Relaxed surfaces of Zr2BN (Cmcm)

Miller indices refer to the conventional cell with roughly a = 3.4 Å, b = 19.2 Å, c = 3.2 Å. A slab's termination, or an adsorbate's site, needn't be the most stable one. Unless it was free, the lattice is the bulk crystal's, which may come from another functional.

A (010) slab with N2Zr2 beyond the crystal's formula (B2N4Zr6), relaxed in r2SCAN:
12
Lattice="3.2038 0 0 0 3.3669 0 0 0 26.847" pbc="T T F"
N 2.403 0 7.549
Zr 0.801 1.683 7.665
N 0.801 1.683 9.737
Zr 2.403 0 9.869
Zr 0.801 1.683 12.037
B 2.403 0 12.979
B 0.801 0 13.868
Zr 2.403 1.683 14.81
Zr 0.801 0 16.978
N 2.403 1.683 17.11
Zr 2.403 1.683 19.182
N 0.801 0 19.298

A (010) slab with N2Zr4 beyond the crystal's formula (B2N4Zr8), relaxed in r2SCAN:
14
Lattice="3.2038 0 0 0 3.3669 0 0 0 31.3317" pbc="T T F"
Zr 2.403 0 7.592
N 2.403 0 9.725
Zr 0.801 1.683 9.797
Zr 2.403 0 11.935
N 0.801 1.683 12.036
Zr 0.801 1.683 14.281
B 2.403 0 15.24
B 0.801 0 16.091
Zr 2.403 1.683 17.051
N 2.403 1.683 19.296
Zr 0.801 0 19.396
Zr 2.403 1.683 21.535
N 0.801 0 21.607
Zr 0.801 0 23.74

A (010) slab with B2Zr2 beyond the crystal's formula (B4N2Zr6), relaxed in r2SCAN:
12
Lattice="3.2038 0 0 0 3.3669 0 0 0 27.3335" pbc="T T F"
Zr 0.801 0 7.532
B 2.403 1.683 8.454
B 0.801 1.683 9.279
Zr 2.403 0 10.272
N 2.403 0 12.527
Zr 0.801 1.683 12.598
Zr 2.403 0 14.735
N 0.801 1.683 14.806
Zr 0.801 1.683 17.061
B 2.403 0 18.055
B 0.801 0 18.879
Zr 2.403 1.683 19.801

A (010) slab with CO added as an adsorbate (B8CN8OZr16), relaxed in RPBE with the first 16 atoms held:
34
Lattice="0 6.7708 0 -6.4451 -3.3854 0 0 0 22.377" pbc="T T F"
N -4.028 0 6.199
N -0.806 0 6.199
N -4.028 3.385 6.199
N -0.806 3.385 6.199
Zr -5.639 -1.693 6.386
Zr -5.639 1.693 6.386
Zr -2.417 1.693 6.386
Zr -2.417 5.078 6.386
Zr -4.028 0 8.481
Zr -0.806 0 8.481
Zr -4.028 3.385 8.481
Zr -0.806 3.385 8.481
N -5.639 -1.693 8.572
N -5.639 1.693 8.572
N -2.417 1.693 8.572
N -2.417 5.078 8.572
Zr -5.632 -1.698 10.808
Zr -5.646 1.687 10.808
Zr -2.417 1.685 10.815
Zr -2.417 5.094 10.812
B -4.054 3.375 11.737
B -0.78 3.375 11.737
B -4.028 -0.007 11.811
B -0.806 -0.007 11.811
B -5.639 -0.014 12.647
B -2.417 0.014 12.645
B -5.64 3.372 12.647
B -2.417 3.393 12.595
Zr -3.974 -1.754 13.605
Zr -4.005 1.743 13.569
Zr -0.829 1.742 13.569
Zr -0.86 5.017 13.605
C -2.417 3.274 14.322
O -2.417 4.524 15.081

A (010) slab with Cl added as an adsorbate (B8ClN8Zr16), relaxed in RPBE with the first 16 atoms held:
33
Lattice="0 6.7708 0 -6.4451 -3.3854 0 0 0 22.377" pbc="T T F"
N -4.028 0 6.199
N -0.806 0 6.199
N -4.028 3.385 6.199
N -0.806 3.385 6.199
Zr -5.639 -1.693 6.386
Zr -5.639 1.693 6.386
Zr -2.417 1.693 6.386
Zr -2.417 5.078 6.386
Zr -4.028 0 8.481
Zr -0.806 0 8.481
Zr -4.028 3.385 8.481
Zr -0.806 3.385 8.481
N -5.639 -1.693 8.572
N -5.639 1.693 8.572
N -2.417 1.693 8.572
N -2.417 5.078 8.572
Zr -5.639 -1.693 10.817
Zr -5.639 1.693 10.813
Zr -2.416 1.693 10.819
Zr -2.418 5.078 10.819
B -4.026 -0.01 11.812
B -0.808 0.01 11.812
B -4.026 3.395 11.812
B -0.808 3.376 11.812
B -5.639 0.007 12.636
B -5.639 3.379 12.636
B -2.417 0 12.666
B -2.417 3.385 12.666
Zr -4.029 1.693 13.547
Zr -0.805 5.078 13.547
Zr -4.076 -1.693 13.627
Zr -0.758 1.693 13.627
Cl -5.639 -1.693 15.83

A (010) slab with Cl added as an adsorbate (B8ClN8Zr16), relaxed in RPBE with the first 16 atoms held:
33
Lattice="0 6.7708 0 -6.4451 -3.3854 0 0 0 22.377" pbc="T T F"
N -4.028 0 6.199
N -0.806 0 6.199
N -4.028 3.385 6.199
N -0.806 3.385 6.199
Zr -5.639 -1.693 6.386
Zr -5.639 1.693 6.386
Zr -2.417 1.693 6.386
Zr -2.417 5.078 6.386
Zr -4.028 0 8.481
Zr -0.806 0 8.481
Zr -4.028 3.385 8.481
Zr -0.806 3.385 8.481
N -5.639 -1.693 8.572
N -5.639 1.693 8.572
N -2.417 1.693 8.572
N -2.417 5.078 8.572
Zr -5.64 -1.682 10.812
Zr -5.64 1.683 10.812
Zr -2.417 1.693 10.831
Zr -2.417 5.078 10.831
B -0.813 0 11.809
B -4.021 3.385 11.809
B -4.032 0 11.854
B -0.801 3.385 11.854
B -5.64 3.386 12.52
B -5.64 0 12.676
B -2.431 0 12.68
B -2.403 3.385 12.68
Zr -4.053 -1.727 13.61
Zr -4.054 1.727 13.61
Zr -0.781 1.658 13.61
Zr -0.78 5.113 13.611
Cl -5.639 3.378 15.54

A (010) slab with Cl added as an adsorbate (B8ClN8Zr16), relaxed in RPBE with the first 16 atoms held:
33
Lattice="0 6.7708 0 -6.4451 -3.3854 0 0 0 22.377" pbc="T T F"
N -4.028 0 6.199
N -0.806 0 6.199
N -4.028 3.385 6.199
N -0.806 3.385 6.199
Zr -5.639 -1.693 6.386
Zr -5.639 1.693 6.386
Zr -2.417 1.693 6.386
Zr -2.417 5.078 6.386
Zr -4.028 0 8.481
Zr -0.806 0 8.481
Zr -4.028 3.385 8.481
Zr -0.806 3.385 8.481
N -5.639 -1.693 8.572
N -5.639 1.693 8.572
N -2.417 1.693 8.572
N -2.417 5.078 8.572
Zr -5.642 -1.693 10.82
Zr -5.635 1.693 10.812
Zr -2.421 1.693 10.812
Zr -2.415 5.078 10.82
B -4.028 -0.004 11.813
B -0.806 0 11.815
B -4.028 3.39 11.813
B -0.806 3.385 11.815
B -5.638 0.002 12.659
B -2.418 0.002 12.659
B -5.638 3.383 12.659
B -2.418 3.383 12.659
Zr -4.028 1.693 13.556
Zr -0.803 1.693 13.562
Zr -0.809 5.078 13.562
Zr -4.028 -1.693 13.652
Cl -4.028 -1.693 16.143
